Relaxed surfaces of AgCdAsO4 (Pnma)

Miller indices refer to the conventional cell with roughly a = 11.2 Å, b = 6.7 Å, c = 5.3 Å. A slab's termination, or an adsorbate's site, needn't be the most stable one. Unless it was free, the lattice is the bulk crystal's, which may come from another functional.

A (201) slab (8 Ag, 8 As, 8 Cd and 32 O atoms), relaxed in r2SCAN with the first 20 atoms held:
56
Lattice="6.5549 0 0 0 15.6179 0 0 0 22.4165" pbc="T T F"
As 4.916 2.936 8.636
O 3.603 4.027 8.635
O 6.229 4.027 8.635
O 1.639 1.528 8.884
As 1.639 7.118 8.898
O 1.639 8.666 9.595
Cd 1.639 3.629 9.688
O 4.916 9.711 9.846
O 4.916 1.839 9.913
Ag 0 0 9.956
Ag 3.277 0 9.956
O 1.639 13.779 10
O 1.639 5.907 10.067
Cd 4.916 11.989 10.225
O 4.916 6.951 10.318
As 4.916 8.5 11.015
O 4.916 14.09 11.028
O 0.326 11.591 11.277
O 2.952 11.591 11.277
As 1.639 12.682 11.277
O 1.476 1.685 6.04
O 4.992 13.427 5.971
O 4.747 10.633 6.362
Ag 2.597 3.475 6.629
Cd 4.869 15.498 6.744
As 4.97 12.151 7.048
O 4.772 2.066 7.193
As 1.559 0.714 7.381
Ag 3.753 9.038 7.406
O 2.833 15.178 7.381
O 0.296 15.188 7.53
O 0.297 7.087 7.849
O 3.04 7.025 7.889
Cd 1.715 13.204 7.851
Ag 6.543 9.552 8.009
O 6.419 12.034 8
O 3.772 12.414 8.261
Cd 5.006 6.013 8.405
Cd 1.729 9.605 11.508
O 0.487 3.207 11.653
O 3.136 3.575 11.901
Ag 3.259 6.068 11.905
O 6.317 8.592 12.023
Cd 4.987 2.41 12.063
O 3.575 8.532 12.064
O 3.579 0.432 12.386
O 6.114 0.439 12.53
Ag 0.482 6.579 12.504
As 4.84 14.903 12.532
O 1.496 13.553 12.72
As 1.691 3.466 12.861
Cd 1.595 0.12 13.169
Ag 5.874 12.14 13.285
O 1.481 4.986 13.547
O 1.714 2.192 13.94
O 4.756 13.932 13.873

A (201) slab with NH3 added as an adsorbate (8 Ag, 8 As, 8 Cd, 3 H, 1 N and 32 O atoms), relaxed in r2SCAN with the first 18 atoms held:
60
Lattice="6.5549 0 0 0 15.6179 0 0 0 22.4165" pbc="T T F"
O 1.476 1.685 6.043
O 4.992 13.427 5.974
O 4.747 10.633 6.365
Ag 2.597 3.475 6.632
Cd 4.869 15.498 6.746
As 4.97 12.151 7.051
O 4.772 2.066 7.195
As 1.559 0.714 7.383
Ag 3.753 9.038 7.409
O 2.833 15.178 7.383
O 0.296 15.188 7.533
O 3.04 7.025 7.892
O 0.297 7.087 7.852
Cd 1.715 13.204 7.854
Ag 6.543 9.552 8.012
O 6.419 12.034 8.002
O 3.772 12.414 8.264
Cd 5.006 6.013 8.408
As 4.956 2.941 8.596
O 6.256 4.033 8.592
O 3.644 4.079 8.61
O 1.678 1.555 8.871
As 1.651 7.141 8.867
O 1.697 8.745 9.426
Cd 1.623 3.706 9.753
O 4.969 1.858 9.89
O 4.949 9.722 9.92
Ag 3.372 15.595 9.881
O 1.647 5.963 10.067
O 1.69 13.757 10.069
Ag 0.276 0.117 10.21
Cd 4.888 11.964 10.198
O 4.962 6.952 10.509
As 4.97 8.541 11.13
O 5.057 14.125 11.064
O 0.374 11.57 11.313
Cd 1.79 9.656 11.405
As 1.651 12.745 11.427
O 2.989 11.685 11.453
O 0.375 3.366 11.739
O 3.031 3.474 11.762
Ag 3.315 6.089 11.938
Cd 4.934 2.408 12.035
O 3.615 8.656 12.146
O 6.396 8.67 12.085
O 3.549 0.409 12.356
Ag 0.561 6.654 12.507
As 4.861 14.947 12.544
O 6.12 0.501 12.647
As 1.679 3.532 12.848
O 1.416 13.604 12.836
Ag 5.608 12.043 13.112
Cd 1.61 0.169 13.463
O 1.699 5.101 13.479
O 4.747 13.946 13.881
O 1.707 2.334 14
H 3.258 14.436 15.083
N 2.39 14.87 15.413
H 1.786 14.139 15.768
H 2.604 15.508 16.168

A (201) slab (8 Ag, 8 As, 8 Cd and 32 O atoms), relaxed in r2SCAN with the first 18 atoms held:
56
Lattice="6.5549 0 0 0 15.6179 0 0 0 22.4165" pbc="T T F"
O 1.476 1.685 6.043
O 4.992 13.427 5.974
O 4.747 10.633 6.365
Ag 2.597 3.475 6.632
Cd 4.869 15.498 6.746
As 4.97 12.151 7.051
O 4.772 2.066 7.195
As 1.559 0.714 7.383
Ag 3.753 9.038 7.409
O 2.833 15.178 7.383
O 0.296 15.188 7.533
O 3.04 7.025 7.892
O 0.297 7.087 7.852
Cd 1.715 13.204 7.854
Ag 6.543 9.552 8.012
O 6.419 12.034 8.002
O 3.772 12.414 8.264
Cd 5.006 6.013 8.408
As 4.934 2.939 8.602
O 6.235 4.034 8.611
O 3.635 4.094 8.607
O 1.676 1.561 8.867
As 1.654 7.132 8.876
O 1.723 8.723 9.456
Cd 1.594 3.683 9.746
O 4.93 1.854 9.891
O 5.049 9.711 9.909
Ag 0.013 0.029 10.027
Ag 3.118 0.066 10.06
O 1.606 5.939 10.063
O 1.509 13.784 10.059
Cd 4.935 11.988 10.169
O 4.701 7.039 10.64
O 4.735 14.142 10.914
As 4.985 8.632 11.205
O 2.866 11.643 11.221
Cd 1.739 9.692 11.409
O 0.258 11.657 11.412
As 1.571 12.753 11.411
O 2.886 3.19 11.671
O 0.215 3.395 11.817
Ag 3.374 5.909 11.97
Cd 4.898 2.226 12.081
O 6.474 8.568 12.061
O 3.789 9.146 12.306
O 6.17 0.244 12.477
Ag 0.592 6.53 12.457
As 4.869 14.719 12.517
O 3.675 0.339 12.671
As 1.607 3.404 12.818
O 1.742 13.589 12.841
Ag 4.507 11.398 13.035
Cd 1.615 0.103 13.274
O 1.843 4.985 13.4
O 4.937 13.532 13.662
O 1.581 2.205 13.974
